Relaxed structures from a DFT study of these cases:
- W on In's site near the interface of amorphous Al2O3 on amorphous In3GaZn2O8
- W on In's site with added H near the interface of amorphous Al2O3 on amorphous In3GaZn2O8

They can include metastable forms and reference structures, such as a clean host or a free molecule. Learned potentials proposed many of the starting structures, and made any amorphous part.

A periodic cell (Al52Ga10HIn29O158WZn20, charge +2), relaxed in r2SCAN:
271
Lattice="11 0 0 0 11 0 0 0 26.1985" pbc="T T T"
O 0.347 10.071 0.216
O 7.548 9.477 0.254
In 8.252 3.52 0.394
In 2.556 3.742 0.635
O 5.553 7.15 0.621
Zn 6.946 0.239 0.822
Zn 3.61 0.337 0.78
O 9.234 5.186 1.003
Ga 5.732 5.26 1.046
In 3.486 7.452 1.111
In 9.412 9.132 1.07
O 5.981 3.195 1.159
O 1.34 7.737 1.178
O 3.854 5.214 1.423
In 0.093 6.044 1.406
Zn 0.052 2.44 1.622
O 9.188 2.239 1.709
O 3.28 9.671 1.741
O 3.296 2.039 1.919
Zn 1.344 9.725 1.962
O 1.05 3.982 2.283
O 5.842 0.116 2.44
O 9.442 7.509 2.393
O 0.858 0.8 2.56
O 8.845 10.539 2.567
Zn 8.453 5.753 2.689
In 5.326 2.132 2.792
O 6.525 5.621 2.757
O 3.972 7.256 3.185
Zn 4.091 5.169 3.41
Ga 10.316 0.122 3.497
Ga 2.327 1.55 3.464
Zn 8.863 2.751 3.517
O 0.557 6.521 3.622
O 0.229 9.458 3.627
In 4.289 9.473 3.562
O 7.158 1.989 3.937
O 9.433 4.525 3.999
Ga 10.189 7.756 4.093
In 7.257 10.718 4.126
O 4.677 3.515 4.231
Zn 2.307 7.124 4.25
O 3.52 0.368 4.279
In 0.629 4.443 4.318
O 6.14 8.947 4.253
In 6.362 6.889 4.53
O 10.049 1.535 4.607
O 2.632 5.297 4.831
O 1.756 2.574 4.894
O 8.511 7.138 4.977
O 2.919 8.715 5.203
Zn 1.162 9.509 5.36
O 8.835 10.203 5.548
In 6.311 2.881 5.627
O 6.825 4.996 5.678
O 10.814 8.127 5.895
Zn 4.299 0.505 6.025
O 6.337 0.528 5.978
In 8.929 5.037 6.016
In 3.154 3.852 6.136
O 0.064 4.839 6.327
O 5.17 6.942 6.279
In 9.14 1.082 6.452
Zn 1.161 1.577 6.515
O 4.518 2.36 6.64
In 8.819 8.433 6.749
O 8.138 2.988 6.761
O 1.223 10.645 6.87
Zn 0.358 6.584 7.031
In 3.836 8.239 7.069
Zn 5.864 5.481 7.315
O 10.626 1.848 7.603
O 9.326 6.496 7.625
O 4.301 10.287 7.594
O 2.102 2.86 7.721
O 1.718 7.781 7.886
O 7.154 8.818 7.93
O 4.157 4.711 8.04
In 6.399 10.824 7.987
Ga 0.865 9.491 8.219
O 8.313 0.592 8.362
In 3.972 2.551 8.699
In 7.777 2.798 8.848
O 10.12 9.232 8.887
O 5.93 1.743 8.978
O 6.808 4.893 8.97
In 0.383 3.071 9.052
Zn 8.678 5.605 9.172
O 4.344 7.967 9.166
O 9.458 3.879 9.685
In 6.493 8.1 9.731
Zn 2.145 7.541 9.82
In 3.872 10.081 9.758
O 1.751 9.678 9.856
O 3.25 1.063 9.968
In 4.65 5.298 9.978
In 9.303 0.077 10.085
O 5.991 10.105 10.245
O 1.81 3.818 10.385
O 8.413 7.187 10.432
Ga 10.061 8.082 10.406
O 10.825 1.415 10.453
O 0.42 6.922 10.646
Zn 1.498 0.518 10.659
O 4.583 3.338 10.738
O 7.961 1.677 10.861
Zn 5.983 1.911 10.978
O 3.106 6.388 11.048
O 5.895 6.565 11.137
Ga 2.949 2.875 11.589
O 9.727 9.536 11.58
In 9.361 2.83 11.817
Zn 7.663 6.02 11.797
In 1.356 5.371 11.864
O 3.735 9.507 11.961
Zn 5.563 10.419 12.233
O 2.14 1.372 12.322
In 4.429 7.476 12.316
O 10.871 3.971 12.458
O 7.983 4.42 12.605
O 5.468 1.221 12.717
O 6.267 8.732 12.78
O 2.898 4.2 12.869
O 10.068 1.362 13.327
Ga 9.94 9.202 13.373
Ga 0.888 1.472 13.63
In 2.488 9.497 13.648
O 0.587 8.438 13.73
O 8.521 7.85 13.766
H 6.026 6.904 13.871
O 0.822 5.729 13.984
O 3.37 7.547 14.021
Ga 5.942 2.082 14.234
Al 10.963 4.236 14.18
O 5.72 3.913 14.282
Al 7.596 4.219 14.322
Zn 3.869 4.497 14.399
O 7.742 2.416 14.537
W 6.895 8.266 14.491
O 1.386 10.979 14.581
O 0.944 2.904 14.777
Al 0.728 7.136 14.946
O 6.422 10.024 14.86
O 9.52 10.064 14.918
O 9.429 4.527 15.023
In 9.224 1.14 15.282
O 7.307 5.763 15.374
O 3.077 9.377 15.725
O 5.302 1.473 15.907
O 4.071 5.793 15.926
O 10.201 7.283 15.88
Al 3.571 7.624 15.889
O 5.658 7.691 15.937
Al 8.995 5.983 16.01
O 1.901 6.86 16.205
O 3.057 3.526 16.281
Al 9.75 8.992 16.326
Al 1.847 10.522 16.296
Al 5.777 5.806 16.436
Al 6.201 10.981 16.359
Al 1.262 2.645 16.546
O 8.008 8.426 16.451
O 10.437 2.069 16.748
Al 2.369 5.18 16.718
O 7.869 0.359 16.813
O 2.101 1.144 16.885
Al 4.57 2.81 16.947
O 0.66 4.33 17.028
O 0.305 9.715 16.951
O 5.777 4.136 17.212
O 5.508 9.793 17.436
Al 9.819 3.584 17.452
Al 6.577 8.268 17.529
O 8.894 5.146 17.554
O 8.079 2.855 17.843
O 3.845 7.737 17.851
O 6.611 6.421 17.966
Al 7.288 4.405 18.148
O 2.606 10.247 18.213
Al 7.938 1.204 18.375
O 4.236 2.003 18.448
Al 4.088 9.382 18.383
O 2.563 5.3 18.463
Al 2.557 1.123 18.733
Al 0.844 9.622 18.69
O 1.45 2.587 18.792
Al 2.716 6.957 18.98
Al 1.138 4.378 19.144
O 6.48 0.59 19.165
O 10.222 3.498 19.224
O 1.34 8.005 19.177
O 6.89 8.553 19.258
O 10.15 9.098 19.271
O 9.351 0.877 19.382
O 0.054 5.76 19.461
O 0.818 0.22 19.56
Al 10.906 1.849 19.552
Al 7.223 6.806 19.722
O 7.507 4.755 19.88
Al 10.675 7.446 19.93
Al 5.088 1.544 19.98
Al 9.45 5.05 19.994
O 8.935 6.814 20.046
O 4.545 9.352 20.151
Al 6.389 9.992 20.321
Al 9.479 10.349 20.289
O 3.366 0.884 20.405
O 3.435 6.788 20.572
O 1.848 4.318 20.92
O 5.929 6.402 20.878
O 5.92 2.843 20.966
O 7.975 10.235 21.1
O 0.452 1.912 21.282
Al 6.119 4.645 21.343
Al 4.828 7.771 21.334
O 5.572 0.371 21.394
Al 0.96 0.199 21.487
O 2.079 9.832 21.549
Al 3.796 10.486 21.504
O 0.151 7.439 21.642
O 9.839 4.647 21.665
Al 2.944 5.509 21.674
O 10.423 10.401 21.749
O 6.179 8.795 21.971
Al 1.372 3.102 22.113
O 4.363 4.577 22.215
Al 6.503 1.685 22.314
Al 1.697 8.17 22.41
Al 0.112 5.77 22.564
O 3.622 8.297 22.598
O 8.165 2.282 22.695
Al 7.555 9.581 22.687
O 7.178 4.855 22.835
O 1.89 6.319 22.828
O 2.764 2.41 23.01
Al 8.801 4.068 22.982
O 3.979 10.919 23.31
O 1.012 0.426 23.441
O 0.648 4.06 23.352
Al 4.136 3.401 23.525
O 8.975 8.9 23.497
Al 10.445 10.002 23.452
O 7.023 0.087 23.588
O 5.58 2.388 23.694
O 9.832 5.889 23.814
Al 2.647 0.862 23.896
O 0.741 8.814 23.877
O 4.992 6.439 24.059
Al 6.536 5.76 24.24
Al 4.125 7.903 24.227
Al 8.522 1.486 24.273
Al 9.233 7.377 24.448
Al 5.403 10.797 24.371
O 9.826 0.323 24.584
O 9.329 3.352 24.606
O 5.368 9.091 24.829
O 7.535 7.109 24.86
Al 0.05 3.87 24.975
O 3.995 3.387 25.305
Al 0.522 0.617 25.376
O 2.8 8.036 25.36
O 2.338 0.62 25.572
Al 5.673 2.584 25.6
O 6.568 4.596 25.575
Al 1.01 8.409 25.638
O 7.445 1.782 25.667
O 5.176 0.762 25.847
O 10.256 7.767 25.825
Al 6.53 8.207 25.841
O 0.458 2.348 25.867
O 1.007 4.968 25.977

A periodic cell (Al52Ga10HIn29O158WZn20, charge +3, net moment 1 μB), relaxed in r2SCAN:
271
Lattice="11 0 0 0 11 0 0 0 26.1985" pbc="T T T"
O 0.312 10.048 0.217
O 7.524 9.463 0.274
In 8.211 3.521 0.391
O 5.418 7.115 0.379
In 2.539 3.734 0.628
Zn 3.582 0.335 0.745
Zn 6.903 0.239 0.776
O 9.17 5.203 0.969
Ga 5.691 5.276 0.984
O 6.006 3.236 1.113
In 3.424 7.448 1.12
In 9.393 9.108 1.084
O 1.294 7.723 1.159
O 3.829 5.209 1.414
In 0.061 6.015 1.412
Zn 0.049 2.411 1.624
O 9.181 2.241 1.68
O 3.264 9.672 1.728
O 3.294 2.033 1.895
Zn 1.329 9.718 1.964
O 1.022 3.981 2.271
O 5.846 0.135 2.415
O 9.465 7.483 2.399
O 0.87 0.795 2.569
O 8.869 10.52 2.583
O 6.495 5.717 2.675
Zn 8.433 5.745 2.691
In 5.344 2.147 2.753
O 3.964 7.273 3.165
Zn 4.122 5.186 3.408
Ga 10.333 0.106 3.524
Ga 2.346 1.553 3.472
Zn 8.885 2.755 3.499
O 0.587 6.519 3.626
In 4.284 9.485 3.556
O 0.255 9.45 3.651
O 7.172 2.001 3.91
O 9.434 4.537 3.993
Ga 10.219 7.747 4.105
In 7.276 10.736 4.115
O 4.708 3.519 4.191
O 6.152 8.968 4.214
O 3.537 0.375 4.29
In 0.65 4.447 4.321
Zn 2.327 7.13 4.288
In 6.399 6.923 4.529
O 10.053 1.543 4.597
O 2.669 5.297 4.835
O 1.783 2.585 4.903
O 8.539 7.164 4.987
O 2.945 8.728 5.225
Zn 1.186 9.52 5.4
In 6.32 2.904 5.595
O 6.846 5.02 5.649
O 8.851 10.226 5.573
O 10.848 8.128 5.912
Zn 4.324 0.522 6.039
O 6.362 0.551 5.965
In 8.953 5.049 6.029
In 3.159 3.881 6.182
O 0.093 4.871 6.316
O 5.197 6.965 6.264
In 9.161 1.112 6.46
Zn 1.191 1.597 6.539
O 4.541 2.385 6.638
O 8.115 3.011 6.777
In 8.875 8.447 6.774
O 1.214 10.668 6.911
Zn 0.388 6.597 7.064
In 3.881 8.253 7.094
Zn 5.878 5.495 7.292
O 10.622 2.02 7.524
O 9.336 6.49 7.639
O 4.372 10.296 7.624
O 2.141 2.86 7.769
O 1.776 7.779 7.91
O 7.206 8.849 7.949
In 6.471 10.841 7.957
O 4.212 4.72 8.079
Ga 0.925 9.492 8.269
O 8.372 0.63 8.403
In 4.025 2.569 8.716
In 7.784 2.827 8.857
O 5.967 1.721 8.999
O 6.832 4.97 8.99
O 10.2 9.244 8.955
In 0.402 3.073 9.078
O 4.449 7.954 9.179
Zn 8.699 5.706 9.26
O 9.457 3.942 9.746
Zn 2.255 7.509 9.838
In 6.599 8.098 9.755
In 3.986 10.067 9.805
O 1.867 9.662 9.874
O 3.354 1.056 9.993
In 4.836 5.321 10.021
In 9.364 0.119 10.142
O 10.926 1.41 10.39
O 6.092 10.048 10.421
O 1.773 3.833 10.451
O 8.546 7.287 10.486
Zn 1.584 0.512 10.636
Ga 10.201 8.184 10.563
O 0.515 6.936 10.7
O 4.617 3.355 10.764
O 7.97 1.747 10.895
Zn 5.944 1.795 11.001
O 3.214 6.325 11.058
O 6.045 6.657 11.283
Ga 2.989 2.89 11.603
O 9.969 9.699 11.661
In 9.192 3.097 11.776
In 1.392 5.366 11.883
O 3.79 9.416 11.966
Zn 7.873 6.461 12.165
O 2.191 1.371 12.324
In 4.475 7.408 12.39
Zn 5.589 10.289 12.377
O 5.371 1.14 12.712
O 10.927 3.505 12.653
O 8.05 4.656 12.721
O 2.816 4.167 12.935
O 10.148 0.905 13.422
Ga 10.566 10.026 13.449
Ga 0.887 1.626 13.546
O 8.417 7.796 13.502
O 5.973 8.684 13.522
In 2.582 9.429 13.648
O 0.638 8.508 13.735
O 0.525 5.754 13.818
O 3.331 7.428 14.032
Ga 6.064 1.763 14.283
O 5.624 3.66 14.26
Al 7.347 4.161 14.264
Al 10.953 4.178 14.276
O 7.831 2.443 14.391
Zn 3.811 4.273 14.482
W 7.597 9.09 14.462
O 7.042 10.836 14.457
O 1.298 10.917 14.467
O 0.958 2.867 14.876
Al 0.598 7.135 14.856
H 5.633 7.933 15.046
O 9.469 9.874 14.992
In 9.15 1.135 15.343
O 9.569 4.392 15.343
O 7.228 5.575 15.4
O 3.038 9.319 15.719
O 3.981 5.702 15.946
O 10.086 7.247 15.867
Al 3.452 7.536 15.899
O 5.352 1.502 16.039
Al 8.91 5.913 16.012
O 5.451 7.614 15.958
O 1.781 6.771 16.107
Al 1.815 10.48 16.236
O 3.014 3.476 16.331
Al 5.69 5.747 16.431
O 7.938 8.583 16.402
Al 9.793 8.914 16.484
Al 1.261 2.583 16.645
O 10.432 2.015 16.802
Al 2.331 5.154 16.75
O 7.967 0.342 16.926
O 2.092 1.065 16.855
O 0.344 9.654 16.937
Al 4.521 2.809 17.008
Al 6.183 0.34 17.082
O 0.673 4.312 17.067
Al 9.842 3.683 17.267
O 5.703 4.129 17.288
Al 6.478 8.258 17.446
O 5.454 9.789 17.378
O 8.122 2.948 17.614
O 8.887 5.254 17.639
O 6.577 6.428 17.895
O 3.77 7.689 17.864
Al 7.283 4.426 18.084
O 2.58 10.204 18.226
Al 8.079 1.393 18.358
Al 4.051 9.334 18.372
O 4.098 1.979 18.478
O 2.538 5.302 18.498
O 1.422 2.552 18.738
Al 0.874 9.584 18.693
O 6.401 0.976 18.768
Al 2.501 1.052 18.752
O 10.186 3.498 19.13
Al 1.087 4.363 19.112
Al 2.74 6.929 19.099
O 1.33 7.969 19.231
O 6.805 8.51 19.186
O 10.111 9.073 19.156
O 0.761 0.21 19.503
O 9.3 0.915 19.478
Al 10.867 1.864 19.498
O 0.027 5.753 19.454
Al 7.175 6.781 19.663
O 7.479 4.685 19.826
Al 9.41 5.031 19.907
Al 10.627 7.42 19.911
Al 5.027 1.521 19.964
O 8.88 6.805 20.009
O 4.493 9.378 20.097
Al 9.419 10.301 20.23
O 3.317 0.805 20.452
Al 6.265 9.699 20.456
O 3.463 6.724 20.697
O 1.79 4.264 20.901
O 5.952 6.317 20.864
O 5.869 2.812 20.957
O 7.927 10.039 21.013
O 5.735 0.341 21.187
O 0.389 1.897 21.232
Al 6.146 4.57 21.284
Al 0.877 0.185 21.43
O 1.91 9.751 21.448
Al 3.638 10.279 21.459
O 9.798 4.636 21.601
O 0.054 7.425 21.636
Al 2.87 5.416 21.698
O 10.333 10.391 21.707
Al 4.877 7.421 21.786
O 6.143 8.711 22.019
Al 1.292 3.066 22.098
Al 6.531 1.632 22.25
O 4.317 4.531 22.253
Al 1.604 8.14 22.384
Al 0.033 5.753 22.517
O 3.526 8.438 22.591
O 8.158 2.299 22.674
Al 7.557 9.551 22.676
O 7.145 4.833 22.8
O 1.818 6.302 22.805
O 2.679 2.377 22.996
Al 8.797 4.115 22.975
O 3.978 10.935 23.186
O 0.576 4.044 23.328
O 0.968 0.374 23.363
Al 10.424 10.008 23.419
O 7.008 0.071 23.505
Al 4.096 3.292 23.483
O 8.96 8.897 23.503
O 5.532 2.264 23.647
O 5.048 6.707 23.562
Al 2.601 0.797 23.813
O 9.72 5.859 23.753
O 0.696 8.798 23.866
Al 6.463 5.807 24.128
Al 4.069 8.054 24.227
Al 8.556 1.547 24.256
Al 5.382 10.898 24.297
Al 9.184 7.359 24.431
O 9.818 0.334 24.565
O 9.318 3.341 24.607
O 7.46 7.134 24.797
O 5.332 9.185 24.817
Al 0.048 3.824 24.973
O 3.964 3.364 25.263
O 2.757 8.004 25.347
Al 0.506 0.579 25.376
O 2.325 0.52 25.492
O 6.417 4.633 25.454
O 7.421 1.798 25.618
Al 5.654 2.603 25.556
Al 0.956 8.386 25.627
O 5.154 0.785 25.828
O 10.209 7.737 25.807
Al 6.491 8.252 25.798
O 0.484 2.311 25.858
O 0.976 4.948 25.965

A periodic cell (Al52Ga10HIn29O158WZn20, charge +4), relaxed in r2SCAN:
271
Lattice="11 0 0 0 11 0 0 0 26.1985" pbc="T T T"
O 0.334 10.04 0.236
O 7.544 9.46 0.274
In 8.219 3.527 0.402
O 5.438 7.095 0.398
In 2.548 3.711 0.63
Zn 6.947 0.237 0.802
Zn 3.616 0.305 0.76
O 9.188 5.2 0.985
Ga 5.696 5.253 1.001
O 6.01 3.218 1.125
In 3.442 7.423 1.143
In 9.41 9.108 1.088
O 1.312 7.714 1.196
O 3.833 5.188 1.421
In 0.071 6.012 1.431
Zn 0.048 2.426 1.635
O 9.185 2.237 1.687
O 3.271 9.647 1.741
O 3.291 2.016 1.893
Zn 1.337 9.704 1.982
O 1.029 3.977 2.296
O 5.836 0.122 2.412
O 9.436 7.49 2.409
O 0.857 0.789 2.559
O 8.841 10.534 2.565
O 6.49 5.684 2.694
Zn 8.422 5.753 2.689
In 5.333 2.132 2.753
O 3.971 7.231 3.192
Zn 4.076 5.147 3.411
Ga 10.312 0.118 3.492
Ga 2.328 1.549 3.459
Zn 8.86 2.752 3.497
O 0.543 6.506 3.65
O 0.211 9.448 3.638
In 4.263 9.467 3.574
O 7.157 1.991 3.918
O 9.403 4.529 4.002
Ga 10.171 7.743 4.113
In 7.244 10.714 4.103
O 4.663 3.485 4.2
O 6.125 8.947 4.228
O 3.497 0.356 4.283
In 0.606 4.429 4.338
Zn 2.297 7.104 4.268
In 6.337 6.896 4.526
O 10.038 1.535 4.596
O 2.624 5.279 4.846
O 1.75 2.563 4.899
O 8.485 7.137 4.994
O 2.909 8.699 5.204
Zn 1.151 9.496 5.36
In 6.283 2.882 5.594
O 8.786 10.205 5.572
O 6.779 4.995 5.675
O 6.296 0.54 5.943
O 10.791 8.125 5.915
Zn 4.258 0.52 6.03
In 8.89 5.053 6.019
In 3.125 3.846 6.162
O 5.165 6.961 6.289
In 9.098 1.102 6.425
O 0.029 4.817 6.352
Zn 1.156 1.539 6.496
O 4.507 2.374 6.657
O 8.097 3.007 6.777
In 8.8 8.435 6.777
O 1.276 10.621 6.874
Zn 0.321 6.571 7.04
In 3.811 8.228 7.079
Zn 5.799 5.469 7.307
O 10.614 1.778 7.588
O 9.275 6.485 7.642
O 4.3 10.278 7.608
O 2.081 2.839 7.734
O 1.712 7.755 7.883
In 6.382 10.815 7.924
O 7.147 8.84 7.995
O 4.145 4.702 8.116
Ga 0.857 9.47 8.209
O 8.259 0.631 8.343
In 3.957 2.558 8.723
In 7.686 2.808 8.838
O 10.111 9.214 8.861
O 5.883 1.682 9.017
In 0.349 3.046 8.996
O 6.752 4.935 9.028
Zn 8.615 5.668 9.232
O 4.345 7.949 9.182
O 9.437 3.921 9.663
Zn 2.132 7.497 9.801
In 6.466 8.078 9.778
O 1.742 9.666 9.846
In 3.871 10.062 9.758
In 9.29 0.109 10.014
O 3.252 1.05 9.985
In 4.771 5.283 10.057
O 10.802 1.424 10.432
O 1.733 3.722 10.43
Ga 10.043 8.107 10.428
O 5.975 10.03 10.431
O 8.388 7.214 10.485
Zn 1.472 0.532 10.594
O 0.39 6.903 10.647
O 4.579 3.311 10.793
O 7.928 1.758 10.856
Zn 5.934 1.807 11.028
O 3.079 6.278 10.997
O 5.851 6.681 11.388
O 9.657 9.622 11.512
Ga 2.955 2.823 11.624
In 9.251 3.067 11.662
In 1.325 5.271 11.787
O 3.653 9.407 11.922
Zn 7.689 6.394 12.171
O 2.161 1.275 12.325
Zn 5.459 10.291 12.302
In 4.168 7.367 12.421
O 10.956 3.365 12.65
O 8.153 4.63 12.685
O 5.448 1.11 12.78
O 2.836 4.149 12.928
Ga 10.166 9.898 13.256
O 10.197 0.755 13.492
O 7.927 7.952 13.47
In 2.397 9.641 13.533
Ga 0.917 1.548 13.614
O 0.478 8.675 13.642
O 0.504 5.712 13.69
O 5.535 8.759 13.656
O 2.754 7.487 13.92
O 5.779 3.772 14.22
Al 10.985 4.131 14.22
Ga 6.006 1.916 14.312
Al 7.593 4.136 14.3
H 4.912 9.107 14.327
O 7.847 2.328 14.406
Zn 3.949 4.442 14.409
Al 0.87 7.157 14.573
O 1.513 0.071 14.659
O 0.978 2.848 14.897
W 7.316 8.852 14.884
O 9.211 9.757 14.887
O 6.705 10.526 14.931
O 9.534 4.308 15.202
O 7.432 5.646 15.337
In 9.215 1.105 15.387
O 4.379 6.083 15.514
O 10.259 7.217 15.633
O 3.235 9.335 15.598
Al 3.389 7.551 15.84
Al 9.116 5.89 15.947
O 6.115 7.854 15.911
O 5.351 1.598 16.064
O 1.823 6.693 16.069
O 3.136 3.737 16.253
Al 5.928 5.92 16.316
Al 9.989 8.856 16.287
Al 2.046 10.525 16.304
Al 1.223 2.558 16.66
O 8.243 8.553 16.684
Al 2.153 5.131 16.8
O 8.027 0.399 16.943
O 2.24 1.167 16.903
O 10.455 1.99 16.862
O 0.452 9.662 16.875
Al 6.237 0.336 16.98
Al 4.578 2.975 17.014
O 0.609 4.285 17.019
O 5.79 4.283 17.177
Al 9.851 3.649 17.367
O 5.598 9.773 17.489
O 8.995 5.266 17.578
Al 6.719 8.285 17.634
O 8.139 2.99 17.685
O 3.827 7.675 17.773
O 6.697 6.457 17.944
Al 7.338 4.533 18.071
O 2.677 10.204 18.133
Al 8.081 1.412 18.396
Al 4.142 9.309 18.371
O 4.144 2.205 18.517
O 2.528 5.306 18.495
O 6.397 0.993 18.722
O 1.442 2.601 18.74
Al 0.924 9.599 18.673
Al 2.589 1.149 18.754
Al 2.819 6.93 19.08
O 10.224 3.501 19.192
Al 1.138 4.357 19.241
O 1.42 7.982 19.196
O 10.222 9.094 19.237
O 6.905 8.484 19.352
O 0.864 0.235 19.476
O 9.336 0.907 19.487
Al 10.906 1.848 19.514
O 0.088 5.756 19.49
O 7.551 4.741 19.831
Al 7.261 6.744 19.769
Al 5.103 1.576 19.93
Al 10.711 7.441 19.943
Al 9.475 5.042 19.978
O 8.972 6.813 20.073
O 4.535 9.351 20.11
Al 9.449 10.296 20.264
O 3.411 0.831 20.381
Al 6.303 9.708 20.522
O 3.522 6.704 20.685
O 1.852 4.248 20.949
O 6.003 6.31 20.932
O 5.964 2.814 20.965
O 7.96 10.092 21.076
O 5.744 0.35 21.19
O 0.451 1.891 21.235
Al 6.173 4.564 21.342
Al 0.924 0.177 21.442
Al 3.722 10.348 21.432
O 2.002 9.785 21.463
O 9.868 4.625 21.649
Al 2.932 5.42 21.724
O 0.151 7.426 21.66
O 10.389 10.388 21.722
Al 4.92 7.427 21.824
Al 1.332 3.047 22.143
O 6.175 8.727 22.076
Al 6.574 1.622 22.275
O 4.371 4.511 22.261
Al 1.68 8.15 22.419
Al 0.1 5.757 22.569
O 3.556 8.392 22.631
O 8.206 2.284 22.7
Al 7.602 9.554 22.726
O 7.201 4.823 22.833
O 1.884 6.286 22.84
O 2.73 2.349 23.001
Al 8.845 4.096 23.006
O 4.022 10.928 23.186
O 1 0.379 23.375
O 0.63 4.033 23.368
Al 10.476 10.012 23.439
O 7.031 0.069 23.535
Al 4.133 3.28 23.501
O 9.014 8.895 23.525
O 5.092 6.681 23.592
O 5.577 2.273 23.658
Al 2.639 0.771 23.83
O 9.776 5.861 23.785
O 0.75 8.804 23.89
Al 6.512 5.796 24.16
Al 8.59 1.538 24.287
Al 4.096 8.009 24.266
Al 5.408 10.864 24.321
Al 9.222 7.357 24.456
O 9.858 0.331 24.59
O 9.355 3.334 24.636
O 7.498 7.133 24.821
O 5.345 9.161 24.847
Al 0.077 3.822 25.004
O 3.991 3.355 25.274
Al 0.542 0.574 25.406
O 2.777 7.969 25.378
O 2.357 0.491 25.505
O 6.457 4.625 25.483
O 7.447 1.789 25.64
Al 5.676 2.58 25.569
Al 0.987 8.377 25.653
O 5.175 0.772 25.835
O 10.244 7.73 25.831
Al 6.513 8.236 25.825
O 0.535 2.31 25.883
O 0.997 4.95 25.992
